Relaxed structures from a DFT study of these cases:
- RuO4 adsorbed on a full inhibitor layer of methanesulfonic acid (bound by MeSO3H → CH3SO3* + ½ H2; 5.4 per nm²) on bare Cu(111)
- the reaction [CH2O3S]H* + RuO4 → [CH2O3S]ORuO2(OH)* at a full inhibitor layer of methanesulfonic acid (bound by MeSO3H → CH3SO3* + ½ H2; 5.4 per nm²) on bare Cu(111)
- RuO4 adsorbed on a full inhibitor layer of methanesulfonic acid (bound by MeSO3H → CH3SO3* + ½ H2; 5.4 per nm²), less one molecule per cell, on bare Cu(111)
- the reaction RuO4 → RuO3* + O* at a full inhibitor layer of methanesulfonic acid (bound by MeSO3H → CH3SO3* + ½ H2; 5.4 per nm²), less one molecule per cell, on bare Cu(111)

They can include metastable forms and reference structures, such as a clean host or a free molecule. Learned potentials proposed many of the starting structures, and made any amorphous part.

A slab (C7Cu108H21O21S7), relaxed in r2SCAN+rVV10 with the first 54 atoms held:
164
Lattice="13.0813 0 0 -6.5407 11.3288 0 0 0 25" pbc="T T F"
Cu 2.907 0 6
Cu 7.267 0 6
Cu 11.628 0 6
Cu 0.727 1.259 6
Cu 5.087 1.259 6
Cu 9.448 1.259 6
Cu -1.454 2.518 6
Cu 2.907 2.518 6
Cu 7.267 2.518 6
Cu 0.727 3.776 6
Cu 5.087 3.776 6
Cu 9.448 3.776 6
Cu -1.454 5.035 6
Cu 2.907 5.035 6
Cu 7.267 5.035 6
Cu -3.634 6.294 6
Cu 0.727 6.294 6
Cu 5.087 6.294 6
Cu -1.454 7.553 6
Cu 2.907 7.553 6
Cu 7.267 7.553 6
Cu -3.634 8.811 6
Cu 0.727 8.811 6
Cu 5.087 8.811 6
Cu -5.814 10.07 6
Cu -1.453 10.07 6
Cu 2.907 10.07 6
Cu 1.454 0 8.056
Cu 5.814 0 8.056
Cu 10.174 0 8.056
Cu -0.727 1.259 8.056
Cu 3.634 1.259 8.056
Cu 7.994 1.259 8.056
Cu 1.454 2.518 8.056
Cu 5.814 2.518 8.056
Cu 10.174 2.518 8.056
Cu -0.727 3.776 8.056
Cu 3.634 3.776 8.056
Cu 7.994 3.776 8.056
Cu -2.907 5.035 8.056
Cu 1.454 5.035 8.056
Cu 5.814 5.035 8.056
Cu -0.727 6.294 8.056
Cu 3.634 6.294 8.056
Cu 7.994 6.294 8.056
Cu -2.907 7.553 8.056
Cu 1.454 7.553 8.056
Cu 5.814 7.553 8.056
Cu -5.087 8.811 8.056
Cu -0.727 8.811 8.056
Cu 3.634 8.811 8.056
Cu -2.907 10.07 8.056
Cu 1.454 10.07 8.056
Cu 5.814 10.07 8.056
Cu 13.063 -0.001 10.097
Cu 6.511 1.233 10.105
Cu 10.904 1.244 10.109
Cu 2.168 1.26 10.111
Cu -0.013 2.507 10.139
Cu 4.355 2.505 10.141
Cu 8.71 2.497 10.059
Cu 2.168 3.765 10.108
Cu 6.526 3.781 10.113
Cu 10.906 3.758 10.113
Cu -0.015 5.008 10.138
Cu 4.351 5.011 10.147
Cu 8.703 5.02 10.078
Cu -2.172 6.271 10.097
Cu 2.174 6.268 10.139
Cu -0.011 7.519 10.095
Cu 4.343 7.51 10.102
Cu 8.702 7.554 10.112
Cu -2.192 8.795 10.104
Cu 2.192 8.788 10.106
Cu 6.531 8.784 10.078
Cu 0 10.047 10.069
Cu -4.368 10.062 10.071
Cu 4.334 10.065 10.102
Cu -2.183 11.315 10.096
Cu 2.165 11.294 10.106
Cu 6.536 6.285 10.151
Cu 0.727 8.767 12.047
Cu 5.077 8.785 12.042
Cu 7.24 10.059 12.044
Cu 0.75 1.222 12.139
Cu 9.408 1.255 12.078
Cu 7.282 2.475 12.076
Cu 9.411 3.728 12.069
Cu 0.71 6.264 12.13
Cu 9.435 6.282 12.054
Cu -1.496 7.557 12.122
Cu -3.638 8.813 12.123
Cu -1.444 10.04 12.076
Cu -3.638 11.311 12.083
Cu 0.728 11.317 12.125
Cu 5.053 11.266 12.138
Cu 5.065 1.243 12.182
Cu 2.905 2.488 12.155
Cu 11.576 2.497 12.179
Cu 0.7 3.747 12.168
Cu 5.127 3.727 12.18
Cu -1.533 4.982 12.184
Cu 2.913 5.005 12.178
Cu 7.34 5.017 12.165
Cu 5.079 6.285 12.164
Cu 2.904 7.537 12.16
Cu 7.267 7.565 12.204
Cu 2.884 10.07 12.188
O 2.251 3.746 13.777
O -0.259 10.318 13.796
O -3.943 9.627 13.983
O 0.535 6.19 14.117
O 2.8 7.659 14.118
O 4.849 0.889 14.187
O 0.688 1.213 14.187
O 11.563 2.282 14.222
O 5.186 6.176 14.196
O -1.426 7.635 14.164
O 7.122 8.275 14.166
O 2.694 10.087 14.19
O 5.219 11.18 14.186
O 5.381 3.74 14.268
O 7.394 5.112 14.273
O -1.706 5.218 14.272
S 12.367 1.118 14.64
S -0.836 6.358 14.628
S 5.973 5.031 14.673
H 7.546 1.25 14.885
S -4.91 8.999 14.935
S -0.89 11.174 14.872
S 2.692 8.838 15.003
H -3.724 6.971 15.127
S 2.139 3.858 15.325
H 5.042 8.846 15.263
H 2.509 1.528 15.541
C 7.008 0.672 15.638
H 4.011 2.487 15.661
O 0.752 3.756 15.717
O 2.863 5.013 15.792
C -3.995 7.774 15.81
C 2.966 2.428 15.946
O 1.592 8.79 15.933
C 4.189 8.819 15.938
O -5.443 9.92 15.9
O -1.599 10.429 15.867
H 1.105 11.23 16.068
H -3.113 8.277 16.204
C 12.359 1.101 16.391
H 6.59 1.322 16.405
C 5.927 5.099 16.427
C -0.695 6.452 16.369
H 4.171 7.891 16.507
H -0.105 7.345 16.577
H 8.446 7.405 16.61
H 4.193 9.683 16.599
H 12.937 0.236 16.706
H 11.318 1.029 16.701
H -0.276 2.04 16.711
H 4.881 5.007 16.714
H -0.178 5.547 16.68
H 6.333 6.065 16.723
H 6.538 4.286 16.815
H -1.694 6.514 16.792
H 2.843 2.471 17.028
